Relaxed structures: Im-3m Mo(111) on P63/mcm Ti5Si3(0001)

3 cells of Mo(111) on 1 of Ti5Si3(0001), with [11-2] along [11-20]; the film is strained by −3.5% and −3.5% in the plane and +3.3% along its normal. The learned potential PET-MAD placed the film on the substrate, for up to three pairs of terminations. DFT then relaxed up to 6 Å on each side of the interface, with the rest of the substrate held and the rest of the film rigid, and the same atoms of each slab alone.

The strained slab of Im-3m Mo(111) alone (Mo39), relaxed in r2SCAN+rVV10:
39
Lattice="7.44 0 0 -3.72 6.4432 0 0 0 24" pbc="T T F"
Mo 2.481 0.008 6.599
Mo -1.239 2.155 6.599
Mo 2.481 4.303 6.599
Mo 4.961 0.009 7.363
Mo 1.241 2.156 7.363
Mo -2.479 4.304 7.363
Mo 0.001 0.008 8.152
Mo 3.721 2.156 8.152
Mo 0.001 4.303 8.152
Mo 2.482 0.01 9.162
Mo -1.238 2.158 9.162
Mo 2.482 4.305 9.162
Mo 4.96 0.007 10.079
Mo 1.24 2.154 10.079
Mo -2.48 4.302 10.079
Mo 0.002 0.009 11.049
Mo 3.722 2.157 11.049
Mo 0.002 4.305 11.049
Mo 2.481 0.009 11.994
Mo -1.239 2.156 11.994
Mo 2.481 4.304 11.994
Mo 4.962 0.008 12.969
Mo 1.242 2.155 12.969
Mo -2.478 4.303 12.969
Mo 0.002 0.008 13.885
Mo 3.722 2.156 13.885
Mo 0.002 4.304 13.885
Mo 2.483 0.007 14.825
Mo -1.237 2.155 14.825
Mo 2.483 4.303 14.825
Mo 4.964 0.009 15.822
Mo 1.244 2.157 15.822
Mo -2.476 4.304 15.822
Mo 0.004 0.01 16.644
Mo 3.724 2.157 16.644
Mo 0.004 4.305 16.644
Mo 2.484 0.009 17.395
Mo -1.236 2.156 17.395
Mo 2.484 4.304 17.395

The interface (Mo39Si15Ti25), relaxed in r2SCAN+rVV10:
79
Lattice="7.44 0 0 -3.72 6.4432 0 0 0 38.4" pbc="T T F"
Ti 3.717 2.154 7.275
Ti -0.004 4.294 7.274
Si 2.938 0.001 8.448
Si -1.47 2.546 8.454
Si 2.251 3.902 8.451
Ti 5.593 0.002 8.694
Ti 0.925 1.598 8.693
Ti -2.797 4.849 8.693
Ti 3.72 2.147 9.771
Ti -0.001 4.296 9.771
Ti -0.928 1.607 11.073
Si 1.461 2.529 11.113
Si -2.259 3.912 11.113
Ti 2.793 4.834 11.074
Ti -1.861 6.441 11.073
Si 0.801 6.442 11.114
Ti 3.72 2.148 12.35
Ti -0.001 4.295 12.35
Si 2.918 0 13.628
Ti 5.58 0 13.628
Ti 0.93 1.611 13.628
Si -1.459 2.527 13.628
Si 2.261 3.916 13.628
Ti -2.79 4.832 13.628
Ti 3.72 2.147 14.908
Ti 0 4.295 14.908
Ti 1.853 0 16.173
Ti -0.926 1.604 16.174
Si 1.462 2.531 16.188
Si -2.258 3.909 16.188
Ti 2.793 4.837 16.173
Si 0.795 6.443 16.188
Ti 3.719 2.146 17.479
Ti 0 4.294 17.479
Si -1.453 2.516 18.644
Si 2.267 3.926 18.644
Si -0.814 6.442 18.644
Ti 0.983 1.702 18.782
Ti 4.702 4.741 18.779
Ti 1.756 6.442 18.779
Mo 3.72 2.146 20.102
Mo 0 4.294 20.102
Mo -3.72 6.442 20.424
Mo 6.205 2.134 21.135
Mo 2.486 4.305 21.134
Mo -1.254 6.44 21.134
Mo 1.257 2.176 22.057
Mo -2.463 4.266 22.058
Mo 1.207 6.442 22.058
Mo 3.721 2.146 22.971
Mo 0 4.295 22.97
Mo 0.001 0 23.053
Mo 2.481 0 23.936
Mo -1.239 2.148 23.936
Mo 2.481 4.295 23.936
Mo 1.245 2.154 24.871
Mo -2.476 4.289 24.871
Mo 1.234 6.442 24.871
Mo 0.001 0 25.807
Mo 3.721 2.148 25.807
Mo 0.001 4.296 25.807
Mo -1.239 2.147 26.782
Mo 2.481 4.295 26.782
Mo -1.239 6.442 26.782
Mo 4.962 0 27.698
Mo 1.242 2.148 27.698
Mo -2.478 4.295 27.698
Mo 3.723 2.147 28.638
Mo 0.003 4.295 28.638
Mo -3.717 6.442 28.638
Mo 2.484 0.001 29.635
Mo -1.236 2.148 29.635
Mo 2.484 4.296 29.635
Mo 4.963 0.001 30.457
Mo 1.244 2.149 30.457
Mo -2.477 4.297 30.457
Mo 0.004 0 31.208
Mo 3.724 2.148 31.208
Mo 0.004 4.296 31.208

The interface (Mo39Si15Ti25), relaxed in r2SCAN+rVV10:
79
Lattice="7.44 0 0 -3.72 6.4432 0 0 0 38.4" pbc="T T F"
Ti 3.716 2.153 6.939
Si 2.938 0.02 8.093
Si 5.954 2.535 8.093
Si 2.268 3.892 8.098
Ti 5.614 0.019 8.325
Ti 0.928 1.572 8.325
Ti 4.617 4.86 8.326
Ti -0.003 4.296 9.27
Ti 3.721 2.148 9.422
Ti 1.859 0.005 10.687
Ti 6.507 1.605 10.686
Si 1.445 2.544 10.711
Si -2.24 3.919 10.712
Ti 2.797 4.831 10.687
Si 0.795 6.422 10.712
Ti 3.719 2.148 11.961
Ti -0.001 4.295 11.963
Si 2.918 0 13.237
Ti 5.58 0 13.237
Ti 0.93 1.611 13.237
Si -1.459 2.527 13.237
Si 2.261 3.916 13.237
Ti -2.79 4.832 13.237
Ti 3.721 2.149 14.505
Ti 0 4.296 14.538
Ti 1.83 0.014 15.746
Ti 6.513 1.577 15.744
Ti 2.817 4.853 15.743
Si 1.441 2.562 15.826
Si -2.222 3.916 15.83
Si 0.782 6.411 15.828
Ti 3.719 2.148 16.973
Ti 0.002 4.297 17.251
Si 2.906 0.068 18.126
Si 5.93 2.483 18.123
Si 2.329 3.897 18.126
Ti 0.944 1.676 18.444
Ti 1.799 6.425 18.447
Ti -2.737 4.787 18.453
Ti 3.722 2.15 19.614
Mo -1.145 2.235 20.551
Mo 2.365 4.341 20.553
Mo -1.215 6.327 20.553
Mo 4.986 0.022 21.429
Mo 1.245 2.118 21.425
Mo 4.93 4.31 21.43
Mo 0.001 0.005 22.326
Mo 3.72 2.15 22.38
Mo 0.002 4.298 22.417
Mo -1.234 2.159 23.313
Mo 2.475 4.301 23.315
Mo -1.235 6.442 23.314
Mo 4.969 0.004 24.244
Mo 1.239 2.148 24.244
Mo -2.481 4.306 24.244
Mo 0.002 0.006 25.175
Mo 3.721 2.153 25.178
Mo 0.002 4.301 25.188
Mo 2.481 0.005 26.118
Mo -1.239 2.153 26.118
Mo 2.481 4.301 26.118
Mo 4.962 0.004 27.093
Mo 1.242 2.152 27.093
Mo -2.478 4.3 27.093
Mo 0.002 0.005 28.009
Mo 3.722 2.152 28.009
Mo 0.002 4.3 28.009
Mo 2.483 0.004 28.949
Mo -1.237 2.152 28.949
Mo 2.483 4.299 28.949
Mo 4.964 0.005 29.945
Mo 1.244 2.153 29.945
Mo -2.476 4.301 29.945
Mo 0.004 0.006 30.767
Mo 3.724 2.154 30.767
Mo 0.004 4.302 30.767
Mo 2.484 0.005 31.519
Mo -1.236 2.153 31.519
Mo 2.484 4.301 31.519
